Relaxed structures from a DFT study of an adlayer of C6H6 on Al-terminated Al3Ti(110)

They can include metastable forms and reference structures, such as a clean host or a free molecule. Learned potentials proposed many of the starting structures, and made any amorphous part.

A slab (Al88C6H6Ti24), relaxed in rev-vdW-DF2 with the first 64 atoms held:
124
Lattice="13.8447 0 0 -3.1364 13.4847 0 0 0 27.5" pbc="T T F"
Al 2.4 0.843 6
Al 9.322 0.843 6
Al 0.277 2.528 6
Al 7.2 2.528 6
Al 5.077 4.214 6
Al 11.999 4.214 6
Al 2.954 5.9 6
Al 9.877 5.9 6
Al 0.832 7.585 6
Al 7.754 7.585 6
Al -1.291 9.271 6
Al 5.631 9.271 6
Al 3.509 10.956 6
Al 10.431 10.956 6
Al 1.386 12.642 6
Al 8.309 12.642 6
Al 0 0 7.355
Ti 6.922 0 7.355
Al 4.8 1.686 7.355
Ti 11.722 1.686 7.355
Ti 2.677 3.371 7.355
Al 9.599 3.371 7.355
Al 0.554 5.057 7.355
Ti 7.477 5.057 7.355
Ti -1.568 6.742 7.355
Al 5.354 6.742 7.355
Ti 3.232 8.428 7.355
Al 10.154 8.428 7.355
Al 1.109 10.114 7.355
Ti 8.031 10.114 7.355
Ti -1.014 11.799 7.355
Al 5.909 11.799 7.355
Al 2.4 0.843 8.71
Al 9.322 0.843 8.71
Al 0.277 2.528 8.71
Al 7.2 2.528 8.71
Al 5.077 4.214 8.71
Al 11.999 4.214 8.71
Al 2.954 5.9 8.71
Al 9.877 5.9 8.71
Al 0.832 7.585 8.71
Al 7.754 7.585 8.71
Al -1.291 9.271 8.71
Al 5.631 9.271 8.71
Al 3.509 10.956 8.71
Al 10.431 10.956 8.71
Al 1.386 12.642 8.71
Al 8.309 12.642 8.71
Ti 0 0 10.066
Al 6.922 0 10.066
Ti 4.8 1.686 10.066
Al 11.722 1.686 10.066
Al 2.677 3.371 10.066
Ti 9.599 3.371 10.066
Ti 0.554 5.057 10.066
Al 7.477 5.057 10.066
Al -1.568 6.742 10.066
Ti 5.354 6.742 10.066
Al 3.232 8.428 10.066
Ti 10.154 8.428 10.066
Ti 1.109 10.114 10.066
Al 8.031 10.114 10.066
Al -1.014 11.799 10.066
Ti 5.909 11.799 10.066
Al 2.399 0.843 11.404
Al 9.322 0.843 11.415
Al 0.277 2.529 11.411
Al 7.199 2.527 11.417
Al 5.076 4.213 11.417
Al 11.999 4.215 11.414
Al 2.954 5.899 11.415
Al 9.876 5.899 11.415
Al 0.832 7.586 11.416
Al 7.754 7.585 11.414
Al -1.291 9.271 11.415
Al 5.632 9.27 11.414
Al 3.509 10.956 11.411
Al 10.432 10.957 11.415
Al 1.387 12.641 11.405
Al 8.309 12.642 11.417
Ti 11.722 1.686 12.784
Ti 2.674 3.37 12.779
Ti 7.476 5.056 12.783
Ti -1.569 6.743 12.782
Ti 3.232 8.428 12.784
Ti 8.032 10.113 12.782
Ti -1.009 11.806 12.778
Ti 3.785 13.482 12.779
Al 0 0 12.97
Al 4.795 1.68 12.972
Al 9.598 3.37 12.964
Al 0.554 5.06 12.96
Al 5.353 6.741 12.965
Al 10.153 8.428 12.964
Al 1.108 10.113 12.97
Al 5.911 11.8 12.96
Al 2.394 0.841 14.063
Al 9.319 0.841 14.064
Al 0.277 2.536 14.051
Al 7.198 2.526 14.066
Al 5.075 4.212 14.066
Al 11.998 4.216 14.062
Al 2.953 5.896 14.064
Al 9.875 5.9 14.062
Al 0.83 7.585 14.066
Al 7.754 7.584 14.062
Al -1.292 9.273 14.061
Al 5.633 9.27 14.062
Al 3.515 10.957 14.052
Al 10.433 10.956 14.06
Al 1.385 12.636 14.062
Al 8.308 12.64 14.066
H 5.382 0.797 17.032
H 3.291 2.154 17.02
C 4.409 0.304 17.092
C 3.236 1.065 17.082
C 1.991 0.429 17.156
H 1.074 1.023 17.161
C -0.049 11.761 17.249
H 2.113 11.799 17.195
C 1.197 12.393 17.172
C -1.218 12.52 17.243
H -0.103 10.671 17.306
H -2.191 12.027 17.296

A slab (Al88C6H6Ti24), relaxed in rev-vdW-DF2 with the first 64 atoms held:
124
Lattice="13.8447 0 0 -3.1364 13.4847 0 0 0 27.5" pbc="T T F"
Al 2.4 0.843 6
Al 9.322 0.843 6
Al 0.277 2.528 6
Al 7.2 2.528 6
Al 5.077 4.214 6
Al 11.999 4.214 6
Al 2.954 5.9 6
Al 9.877 5.9 6
Al 0.832 7.585 6
Al 7.754 7.585 6
Al -1.291 9.271 6
Al 5.631 9.271 6
Al 3.509 10.956 6
Al 10.431 10.956 6
Al 1.386 12.642 6
Al 8.309 12.642 6
Al 0 0 7.355
Ti 6.922 0 7.355
Al 4.8 1.686 7.355
Ti 11.722 1.686 7.355
Ti 2.677 3.371 7.355
Al 9.599 3.371 7.355
Al 0.554 5.057 7.355
Ti 7.477 5.057 7.355
Ti -1.568 6.742 7.355
Al 5.354 6.742 7.355
Ti 3.232 8.428 7.355
Al 10.154 8.428 7.355
Al 1.109 10.114 7.355
Ti 8.031 10.114 7.355
Ti -1.014 11.799 7.355
Al 5.909 11.799 7.355
Al 2.4 0.843 8.71
Al 9.322 0.843 8.71
Al 0.277 2.528 8.71
Al 7.2 2.528 8.71
Al 5.077 4.214 8.71
Al 11.999 4.214 8.71
Al 2.954 5.9 8.71
Al 9.877 5.9 8.71
Al 0.832 7.585 8.71
Al 7.754 7.585 8.71
Al -1.291 9.271 8.71
Al 5.631 9.271 8.71
Al 3.509 10.956 8.71
Al 10.431 10.956 8.71
Al 1.386 12.642 8.71
Al 8.309 12.642 8.71
Ti 0 0 10.066
Al 6.922 0 10.066
Ti 4.8 1.686 10.066
Al 11.722 1.686 10.066
Al 2.677 3.371 10.066
Ti 9.599 3.371 10.066
Ti 0.554 5.057 10.066
Al 7.477 5.057 10.066
Al -1.568 6.742 10.066
Ti 5.354 6.742 10.066
Al 3.232 8.428 10.066
Ti 10.154 8.428 10.066
Ti 1.109 10.114 10.066
Al 8.031 10.114 10.066
Al -1.014 11.799 10.066
Ti 5.909 11.799 10.066
Al 2.401 0.842 11.411
Al 9.323 0.843 11.416
Al 0.278 2.528 11.405
Al 7.201 2.529 11.416
Al 5.077 4.214 11.415
Al 11.999 4.214 11.405
Al 2.954 5.898 11.417
Al 9.876 5.9 11.411
Al 0.831 7.584 11.417
Al 7.754 7.586 11.414
Al -1.291 9.271 11.415
Al 5.631 9.271 11.414
Al 3.509 10.956 11.414
Al 10.431 10.958 11.416
Al 1.387 12.641 11.414
Al 8.309 12.643 11.416
Ti 6.923 -0.001 12.782
Ti 11.728 1.693 12.78
Ti 2.677 3.368 12.778
Ti 7.477 5.057 12.784
Ti 12.273 6.742 12.778
Ti 3.231 8.427 12.783
Ti 8.03 10.114 12.782
Ti -1.013 11.799 12.784
Al 0 0.001 12.971
Al 4.803 1.686 12.96
Al 9.6 3.371 12.971
Al 0.551 5.052 12.97
Al 5.353 6.741 12.964
Al 10.153 8.431 12.96
Al 1.108 10.112 12.964
Al 5.909 11.799 12.964
Al 2.407 0.843 14.051
Al 9.325 0.842 14.062
Al 0.28 2.525 14.063
Al 7.2 2.526 14.066
Al 5.074 4.212 14.063
Al 11.996 4.215 14.063
Al 2.953 5.896 14.066
Al 9.875 5.906 14.051
Al 0.829 7.583 14.066
Al 7.752 7.587 14.062
Al -1.292 9.267 14.064
Al 5.63 9.271 14.062
Al 3.509 10.955 14.062
Al 10.43 10.956 14.066
Al 1.389 12.641 14.062
Al 8.308 12.644 14.061
H 0.517 5.098 16.998
H 1.479 2.804 17.09
C 0.396 2.941 17.113
C -0.143 4.231 17.073
C 12.314 4.407 17.109
H 11.893 5.414 17.086
H -0.028 0.823 17.235
C 13.393 1.829 17.205
C 11.469 3.293 17.201
H 10.385 3.433 17.227
H 11.349 1.14 17.317
C 12.009 2.007 17.254

A slab (Al88C6H6Ti24), relaxed in rev-vdW-DF2 with the first 64 atoms held:
124
Lattice="13.8447 0 0 -3.1364 13.4847 0 0 0 27.5" pbc="T T F"
Al 2.4 0.843 6
Al 9.322 0.843 6
Al 0.277 2.528 6
Al 7.2 2.528 6
Al 5.077 4.214 6
Al 11.999 4.214 6
Al 2.954 5.9 6
Al 9.877 5.9 6
Al 0.832 7.585 6
Al 7.754 7.585 6
Al -1.291 9.271 6
Al 5.631 9.271 6
Al 3.509 10.956 6
Al 10.431 10.956 6
Al 1.386 12.642 6
Al 8.309 12.642 6
Al 0 0 7.355
Ti 6.922 0 7.355
Al 4.8 1.686 7.355
Ti 11.722 1.686 7.355
Ti 2.677 3.371 7.355
Al 9.599 3.371 7.355
Al 0.554 5.057 7.355
Ti 7.477 5.057 7.355
Ti -1.568 6.742 7.355
Al 5.354 6.742 7.355
Ti 3.232 8.428 7.355
Al 10.154 8.428 7.355
Al 1.109 10.114 7.355
Ti 8.031 10.114 7.355
Ti -1.014 11.799 7.355
Al 5.909 11.799 7.355
Al 2.4 0.843 8.71
Al 9.322 0.843 8.71
Al 0.277 2.528 8.71
Al 7.2 2.528 8.71
Al 5.077 4.214 8.71
Al 11.999 4.214 8.71
Al 2.954 5.9 8.71
Al 9.877 5.9 8.71
Al 0.832 7.585 8.71
Al 7.754 7.585 8.71
Al -1.291 9.271 8.71
Al 5.631 9.271 8.71
Al 3.509 10.956 8.71
Al 10.431 10.956 8.71
Al 1.386 12.642 8.71
Al 8.309 12.642 8.71
Ti 0 0 10.066
Al 6.922 0 10.066
Ti 4.8 1.686 10.066
Al 11.722 1.686 10.066
Al 2.677 3.371 10.066
Ti 9.599 3.371 10.066
Ti 0.554 5.057 10.066
Al 7.477 5.057 10.066
Al -1.568 6.742 10.066
Ti 5.354 6.742 10.066
Al 3.232 8.428 10.066
Ti 10.154 8.428 10.066
Ti 1.109 10.114 10.066
Al 8.031 10.114 10.066
Al -1.014 11.799 10.066
Ti 5.909 11.799 10.066
Al 2.4 0.844 11.416
Al 9.323 0.842 11.414
Al 0.278 2.529 11.416
Al 7.2 2.528 11.411
Al 5.077 4.214 11.404
Al 12.001 4.214 11.416
Al 2.954 5.9 11.405
Al 9.877 5.9 11.415
Al 0.831 7.586 11.411
Al 7.753 7.584 11.417
Al -1.291 9.271 11.414
Al 5.631 9.27 11.417
Al 3.509 10.956 11.415
Al 10.431 10.956 11.414
Al 1.386 12.643 11.417
Al 8.309 12.641 11.414
Ti 6.923 0 12.784
Ti 11.723 1.685 12.782
Ti 2.683 3.378 12.78
Ti 7.477 5.054 12.778
Ti -1.568 6.743 12.784
Ti 3.229 8.427 12.779
Ti 8.031 10.113 12.783
Ti -1.014 11.8 12.782
Al 0.001 0 12.964
Al 4.8 1.686 12.971
Al 9.603 3.372 12.96
Al 0.555 5.057 12.97
Al 5.35 6.737 12.97
Al 10.153 8.427 12.964
Al 1.109 10.117 12.96
Al 5.908 11.798 12.964
Al 2.399 0.846 14.062
Al 9.325 0.842 14.062
Al 0.28 2.528 14.062
Al 7.208 2.53 14.05
Al 5.079 4.21 14.063
Al 11.999 4.212 14.066
Al 2.95 5.899 14.063
Al 9.874 5.898 14.064
Al 0.832 7.593 14.051
Al 7.753 7.583 14.066
Al -1.292 9.273 14.062
Al 5.63 9.269 14.065
Al 3.508 10.953 14.064
Al 10.43 10.957 14.062
Al 1.385 12.642 14.066
Al 8.309 12.641 14.062
H 6.172 5.59 16.987
H 4.288 7.222 16.996
C 5.142 5.237 17.069
C 4.086 6.152 17.075
H 5.703 3.151 17.174
C 4.877 3.865 17.165
C 2.767 5.693 17.174
H 1.942 6.409 17.194
H 3.358 2.339 17.34
C 3.559 3.409 17.27
H 1.475 3.969 17.347
C 2.505 4.322 17.274

A slab (Al88C6H6Ti24), relaxed in rev-vdW-DF2 with the first 64 atoms held:
124
Lattice="13.8447 0 0 -3.1364 13.4847 0 0 0 27.5" pbc="T T F"
Al 2.4 0.843 6
Al 9.322 0.843 6
Al 0.277 2.528 6
Al 7.2 2.528 6
Al 5.077 4.214 6
Al 11.999 4.214 6
Al 2.954 5.9 6
Al 9.877 5.9 6
Al 0.832 7.585 6
Al 7.754 7.585 6
Al -1.291 9.271 6
Al 5.631 9.271 6
Al 3.509 10.956 6
Al 10.431 10.956 6
Al 1.386 12.642 6
Al 8.309 12.642 6
Al 0 0 7.355
Ti 6.922 0 7.355
Al 4.8 1.686 7.355
Ti 11.722 1.686 7.355
Ti 2.677 3.371 7.355
Al 9.599 3.371 7.355
Al 0.554 5.057 7.355
Ti 7.477 5.057 7.355
Ti -1.568 6.742 7.355
Al 5.354 6.742 7.355
Ti 3.232 8.428 7.355
Al 10.154 8.428 7.355
Al 1.109 10.114 7.355
Ti 8.031 10.114 7.355
Ti -1.014 11.799 7.355
Al 5.909 11.799 7.355
Al 2.4 0.843 8.71
Al 9.322 0.843 8.71
Al 0.277 2.528 8.71
Al 7.2 2.528 8.71
Al 5.077 4.214 8.71
Al 11.999 4.214 8.71
Al 2.954 5.9 8.71
Al 9.877 5.9 8.71
Al 0.832 7.585 8.71
Al 7.754 7.585 8.71
Al -1.291 9.271 8.71
Al 5.631 9.271 8.71
Al 3.509 10.956 8.71
Al 10.431 10.956 8.71
Al 1.386 12.642 8.71
Al 8.309 12.642 8.71
Ti 0 0 10.066
Al 6.922 0 10.066
Ti 4.8 1.686 10.066
Al 11.722 1.686 10.066
Al 2.677 3.371 10.066
Ti 9.599 3.371 10.066
Ti 0.554 5.057 10.066
Al 7.477 5.057 10.066
Al -1.568 6.742 10.066
Ti 5.354 6.742 10.066
Al 3.232 8.428 10.066
Ti 10.154 8.428 10.066
Ti 1.109 10.114 10.066
Al 8.031 10.114 10.066
Al -1.014 11.799 10.066
Ti 5.909 11.799 10.066
Al 2.399 0.843 11.404
Al 9.322 0.843 11.415
Al 0.277 2.529 11.411
Al 7.199 2.527 11.417
Al 5.076 4.213 11.417
Al 11.999 4.215 11.414
Al 2.954 5.899 11.415
Al 9.876 5.9 11.414
Al 0.832 7.586 11.416
Al 7.754 7.585 11.414
Al -1.291 9.272 11.416
Al 5.632 9.27 11.414
Al 3.509 10.956 11.411
Al 10.432 10.957 11.415
Al 1.387 12.641 11.405
Al 8.309 12.642 11.417
Ti 11.722 1.686 12.784
Ti 2.674 3.37 12.778
Ti 7.476 5.056 12.783
Ti -1.569 6.743 12.782
Ti 3.232 8.428 12.784
Ti 8.032 10.113 12.782
Ti -1.008 11.806 12.779
Ti 3.786 13.482 12.778
Al 0.001 0 12.971
Al 4.796 1.681 12.97
Al 9.598 3.37 12.964
Al 0.554 5.06 12.96
Al 5.353 6.741 12.964
Al 10.154 8.428 12.964
Al 1.109 10.114 12.97
Al 5.911 11.8 12.96
Al 2.396 0.844 14.063
Al 9.319 0.841 14.064
Al 0.276 2.536 14.05
Al 7.198 2.526 14.066
Al 5.074 4.212 14.066
Al 11.997 4.216 14.062
Al 2.953 5.896 14.063
Al 9.875 5.9 14.062
Al 0.83 7.585 14.066
Al 7.754 7.584 14.062
Al -1.292 9.273 14.062
Al 5.633 9.27 14.062
Al 3.515 10.957 14.052
Al 10.433 10.956 14.061
Al 1.388 12.638 14.062
Al 8.308 12.64 14.066
H 5.027 1.48 17
H 2.637 2.18 17.023
C 4.238 0.729 17.071
C 2.895 1.12 17.074
H 2.479 12.551 17.149
C 1.43 12.855 17.141
C 1.884 0.153 17.161
H 0.836 0.461 17.166
C 0.418 11.891 17.229
C -0.921 12.283 17.244
H 0.679 10.832 17.281
H -1.71 11.532 17.305

A slab (Al88C6H6Ti24), relaxed in rev-vdW-DF2 with the first 64 atoms held:
124
Lattice="13.8447 0 0 -3.1364 13.4847 0 0 0 27.5" pbc="T T F"
Al 2.4 0.843 6
Al 9.322 0.843 6
Al 0.277 2.528 6
Al 7.2 2.528 6
Al 5.077 4.214 6
Al 11.999 4.214 6
Al 2.954 5.9 6
Al 9.877 5.9 6
Al 0.832 7.585 6
Al 7.754 7.585 6
Al -1.291 9.271 6
Al 5.631 9.271 6
Al 3.509 10.956 6
Al 10.431 10.956 6
Al 1.386 12.642 6
Al 8.309 12.642 6
Al 0 0 7.355
Ti 6.922 0 7.355
Al 4.8 1.686 7.355
Ti 11.722 1.686 7.355
Ti 2.677 3.371 7.355
Al 9.599 3.371 7.355
Al 0.554 5.057 7.355
Ti 7.477 5.057 7.355
Ti -1.568 6.742 7.355
Al 5.354 6.742 7.355
Ti 3.232 8.428 7.355
Al 10.154 8.428 7.355
Al 1.109 10.114 7.355
Ti 8.031 10.114 7.355
Ti -1.014 11.799 7.355
Al 5.909 11.799 7.355
Al 2.4 0.843 8.71
Al 9.322 0.843 8.71
Al 0.277 2.528 8.71
Al 7.2 2.528 8.71
Al 5.077 4.214 8.71
Al 11.999 4.214 8.71
Al 2.954 5.9 8.71
Al 9.877 5.9 8.71
Al 0.832 7.585 8.71
Al 7.754 7.585 8.71
Al -1.291 9.271 8.71
Al 5.631 9.271 8.71
Al 3.509 10.956 8.71
Al 10.431 10.956 8.71
Al 1.386 12.642 8.71
Al 8.309 12.642 8.71
Ti 0 0 10.066
Al 6.922 0 10.066
Ti 4.8 1.686 10.066
Al 11.722 1.686 10.066
Al 2.677 3.371 10.066
Ti 9.599 3.371 10.066
Ti 0.554 5.057 10.066
Al 7.477 5.057 10.066
Al -1.568 6.742 10.066
Ti 5.354 6.742 10.066
Al 3.232 8.428 10.066
Ti 10.154 8.428 10.066
Ti 1.109 10.114 10.066
Al 8.031 10.114 10.066
Al -1.014 11.799 10.066
Ti 5.909 11.799 10.066
Al 2.4 0.842 11.414
Al 9.323 0.844 11.417
Al 0.278 2.528 11.411
Al 7.2 2.53 11.417
Al 5.077 4.214 11.415
Al 12 4.214 11.405
Al 2.953 5.899 11.416
Al 9.876 5.9 11.404
Al 0.831 7.585 11.416
Al 7.753 7.586 11.411
Al -1.291 9.27 11.416
Al 5.63 9.271 11.414
Al 3.509 10.957 11.415
Al 10.431 10.955 11.417
Al 1.386 12.642 11.414
Al 8.308 12.642 11.415
Ti 6.923 0.001 12.783
Ti 11.725 1.687 12.779
Ti 2.677 3.371 12.784
Ti 7.477 5.06 12.778
Ti 12.271 6.735 12.779
Ti 3.23 8.429 12.782
Ti 8.031 10.114 12.784
Ti -1.013 11.799 12.782
Al 4.801 1.687 12.965
Al 9.603 3.377 12.971
Al 0.554 5.057 12.97
Al 5.35 6.742 12.959
Al 10.154 8.428 12.971
Al 1.109 10.114 12.964
Al 5.909 11.801 12.964
Al -3.136 13.482 12.96
Al 2.401 0.841 14.062
Al 9.324 0.845 14.065
Al 0.277 2.521 14.052
Al 7.201 2.531 14.066
Al 5.08 4.216 14.064
Al 12.004 4.215 14.063
Al 2.954 5.901 14.066
Al 9.875 5.904 14.063
Al 0.829 7.585 14.062
Al 7.746 7.584 14.05
Al -1.29 9.268 14.061
Al 5.629 9.272 14.062
Al 3.508 10.957 14.062
Al 10.432 10.957 14.066
Al 1.387 12.642 14.062
Al 8.309 12.645 14.064
H 10.529 2.95 17.008
H 8.742 4.687 16.993
C 10.793 4.007 17.081
C 9.79 4.981 17.07
H 12.917 3.628 17.2
C 12.136 4.39 17.177
C 10.134 6.336 17.159
H 9.351 7.098 17.163
C 12.476 5.744 17.269
H -0.32 6.038 17.339
C 11.476 6.716 17.262
H 11.739 7.773 17.327

A slab (Al88C12H12Ti24), relaxed in rev-vdW-DF2 with the first 64 atoms held:
136
Lattice="13.8447 0 0 -3.1364 13.4847 0 0 0 27.5" pbc="T T F"
Al 2.4 0.843 6
Al 9.322 0.843 6
Al 0.277 2.528 6
Al 7.2 2.528 6
Al 5.077 4.214 6
Al 11.999 4.214 6
Al 2.954 5.9 6
Al 9.877 5.9 6
Al 0.832 7.585 6
Al 7.754 7.585 6
Al -1.291 9.271 6
Al 5.631 9.271 6
Al 3.509 10.956 6
Al 10.431 10.956 6
Al 1.386 12.642 6
Al 8.309 12.642 6
Al 0 0 7.355
Ti 6.922 0 7.355
Al 4.8 1.686 7.355
Ti 11.722 1.686 7.355
Ti 2.677 3.371 7.355
Al 9.599 3.371 7.355
Al 0.554 5.057 7.355
Ti 7.477 5.057 7.355
Ti -1.568 6.742 7.355
Al 5.354 6.742 7.355
Ti 3.232 8.428 7.355
Al 10.154 8.428 7.355
Al 1.109 10.114 7.355
Ti 8.031 10.114 7.355
Ti -1.014 11.799 7.355
Al 5.909 11.799 7.355
Al 2.4 0.843 8.71
Al 9.322 0.843 8.71
Al 0.277 2.528 8.71
Al 7.2 2.528 8.71
Al 5.077 4.214 8.71
Al 11.999 4.214 8.71
Al 2.954 5.9 8.71
Al 9.877 5.9 8.71
Al 0.832 7.585 8.71
Al 7.754 7.585 8.71
Al -1.291 9.271 8.71
Al 5.631 9.271 8.71
Al 3.509 10.956 8.71
Al 10.431 10.956 8.71
Al 1.386 12.642 8.71
Al 8.309 12.642 8.71
Ti 0 0 10.066
Al 6.922 0 10.066
Ti 4.8 1.686 10.066
Al 11.722 1.686 10.066
Al 2.677 3.371 10.066
Ti 9.599 3.371 10.066
Ti 0.554 5.057 10.066
Al 7.477 5.057 10.066
Al -1.568 6.742 10.066
Ti 5.354 6.742 10.066
Al 3.232 8.428 10.066
Ti 10.154 8.428 10.066
Ti 1.109 10.114 10.066
Al 8.031 10.114 10.066
Al -1.014 11.799 10.066
Ti 5.909 11.799 10.066
Al 2.401 0.843 11.417
Al 9.322 0.842 11.404
Al 0.277 2.53 11.418
Al 7.199 2.528 11.405
Al 5.077 4.214 11.411
Al 11.999 4.214 11.419
Al 2.955 5.9 11.411
Al 9.877 5.899 11.419
Al 0.832 7.585 11.404
Al 7.755 7.585 11.417
Al -1.291 9.271 11.405
Al 5.631 9.272 11.418
Al 3.508 10.956 11.419
Al 10.432 10.957 11.411
Al 1.386 12.641 11.419
Al 8.309 12.642 11.412
Ti 6.927 0.006 12.78
Ti 11.721 1.683 12.779
Ti 2.677 3.371 12.786
Ti 7.475 5.055 12.779
Ti -1.563 6.748 12.781
Ti 3.231 8.425 12.779
Ti 8.031 10.113 12.786
Ti -1.015 11.797 12.779
Al 0.003 0.003 12.956
Al 4.799 1.683 12.971
Al 9.597 3.367 12.971
Al 0.553 5.055 12.971
Al 5.357 6.745 12.956
Al 10.153 8.426 12.97
Al 1.106 10.109 12.971
Al 5.907 11.798 12.971
Al 2.399 0.837 14.068
Al 9.323 0.839 14.06
Al 0.273 2.526 14.068
Al 7.197 2.527 14.06
Al 5.079 4.219 14.052
Al 11.998 4.214 14.067
Al 2.961 5.902 14.051
Al 9.878 5.898 14.067
Al 0.832 7.581 14.06
Al 7.753 7.58 14.068
Al -1.294 9.27 14.06
Al 5.627 9.268 14.068
Al 3.507 10.956 14.066
Al 10.433 10.961 14.052
Al 1.388 12.64 14.067
Al 8.315 12.644 14.052
H 9.219 3.61 17.034
H 2.037 8.61 17.026
H 0.409 10.497 17.033
C 9.472 1.464 17.113
H 10.561 1.512 17.054
C 8.72 2.642 17.111
C 0.967 8.409 17.102
C 0.054 9.467 17.112
C 8.828 0.223 17.199
C 7.324 2.578 17.182
H 6.737 3.498 17.186
H 1.219 6.262 17.189
C 0.506 7.089 17.191
C -1.317 9.205 17.201
H -2.029 10.033 17.218
H 6.28 12.787 17.201
C 7.434 0.161 17.281
H 5.592 1.289 17.317
C 6.683 1.336 17.27
H -1.22 5.799 17.348
C -0.864 6.83 17.289
C -1.775 7.885 17.292
H 3.798 12.677 17.337
H 10.998 7.685 17.353

A slab (Al88C12H12Ti24), relaxed in rev-vdW-DF2 with the first 64 atoms held:
136
Lattice="13.8447 0 0 -3.1364 13.4847 0 0 0 27.5" pbc="T T F"
Al 2.4 0.843 6
Al 9.322 0.843 6
Al 0.277 2.528 6
Al 7.2 2.528 6
Al 5.077 4.214 6
Al 11.999 4.214 6
Al 2.954 5.9 6
Al 9.877 5.9 6
Al 0.832 7.585 6
Al 7.754 7.585 6
Al -1.291 9.271 6
Al 5.631 9.271 6
Al 3.509 10.956 6
Al 10.431 10.956 6
Al 1.386 12.642 6
Al 8.309 12.642 6
Al 0 0 7.355
Ti 6.922 0 7.355
Al 4.8 1.686 7.355
Ti 11.722 1.686 7.355
Ti 2.677 3.371 7.355
Al 9.599 3.371 7.355
Al 0.554 5.057 7.355
Ti 7.477 5.057 7.355
Ti -1.568 6.742 7.355
Al 5.354 6.742 7.355
Ti 3.232 8.428 7.355
Al 10.154 8.428 7.355
Al 1.109 10.114 7.355
Ti 8.031 10.114 7.355
Ti -1.014 11.799 7.355
Al 5.909 11.799 7.355
Al 2.4 0.843 8.71
Al 9.322 0.843 8.71
Al 0.277 2.528 8.71
Al 7.2 2.528 8.71
Al 5.077 4.214 8.71
Al 11.999 4.214 8.71
Al 2.954 5.9 8.71
Al 9.877 5.9 8.71
Al 0.832 7.585 8.71
Al 7.754 7.585 8.71
Al -1.291 9.271 8.71
Al 5.631 9.271 8.71
Al 3.509 10.956 8.71
Al 10.431 10.956 8.71
Al 1.386 12.642 8.71
Al 8.309 12.642 8.71
Ti 0 0 10.066
Al 6.922 0 10.066
Ti 4.8 1.686 10.066
Al 11.722 1.686 10.066
Al 2.677 3.371 10.066
Ti 9.599 3.371 10.066
Ti 0.554 5.057 10.066
Al 7.477 5.057 10.066
Al -1.568 6.742 10.066
Ti 5.354 6.742 10.066
Al 3.232 8.428 10.066
Ti 10.154 8.428 10.066
Ti 1.109 10.114 10.066
Al 8.031 10.114 10.066
Al -1.014 11.799 10.066
Ti 5.909 11.799 10.066
Al 2.401 0.843 11.417
Al 9.322 0.842 11.404
Al 0.277 2.53 11.418
Al 7.199 2.528 11.404
Al 5.077 4.214 11.411
Al 11.999 4.214 11.419
Al 2.954 5.9 11.411
Al 9.876 5.899 11.419
Al 0.832 7.585 11.404
Al 7.755 7.585 11.417
Al -1.292 9.271 11.404
Al 5.631 9.272 11.418
Al 3.508 10.956 11.419
Al 10.431 10.956 11.411
Al 1.386 12.641 11.419
Al 8.308 12.642 11.412
Ti 6.926 0.006 12.78
Ti 11.72 1.683 12.778
Ti 2.676 3.371 12.786
Ti 7.474 5.055 12.778
Ti -1.564 6.748 12.78
Ti 3.23 8.425 12.778
Ti 8.031 10.113 12.786
Ti -1.016 11.797 12.778
Al 0.002 0.003 12.956
Al 4.798 1.683 12.971
Al 9.596 3.367 12.97
Al 0.552 5.055 12.971
Al 5.356 6.745 12.956
Al 10.153 8.426 12.971
Al 1.105 10.11 12.971
Al 5.906 11.798 12.971
Al 2.398 0.837 14.068
Al 9.322 0.84 14.06
Al 0.272 2.525 14.068
Al 7.196 2.528 14.059
Al 5.077 4.219 14.052
Al 11.997 4.213 14.067
Al 2.959 5.902 14.052
Al 9.876 5.897 14.067
Al 0.831 7.582 14.06
Al 7.752 7.58 14.068
Al -1.295 9.27 14.059
Al 5.626 9.268 14.068
Al 3.506 10.955 14.067
Al 10.431 10.961 14.052
Al 1.386 12.64 14.067
Al 8.313 12.644 14.052
H 9.351 3.534 17.016
H 0.94 10.212 17.022
H 10.544 1.348 17.061
C 9.454 1.376 17.11
C 8.785 2.603 17.096
H 2.04 7.978 17.081
C 0.951 8.051 17.121
C 0.335 9.306 17.1
H -1.54 10.378 17.139
C 8.725 0.183 17.199
C 6.662 1.443 17.247
C 7.388 2.636 17.157
H 6.867 3.595 17.151
H 0.653 5.91 17.22
C 0.172 6.89 17.208
C -1.836 8.236 17.239
C -1.06 9.398 17.151
H 6.11 12.708 17.208
C 7.33 0.219 17.272
H 5.571 1.472 17.287
H 12.019 6.079 17.326
C -1.22 6.985 17.271
H 10.919 8.311 17.271
H 3.627 12.773 17.33
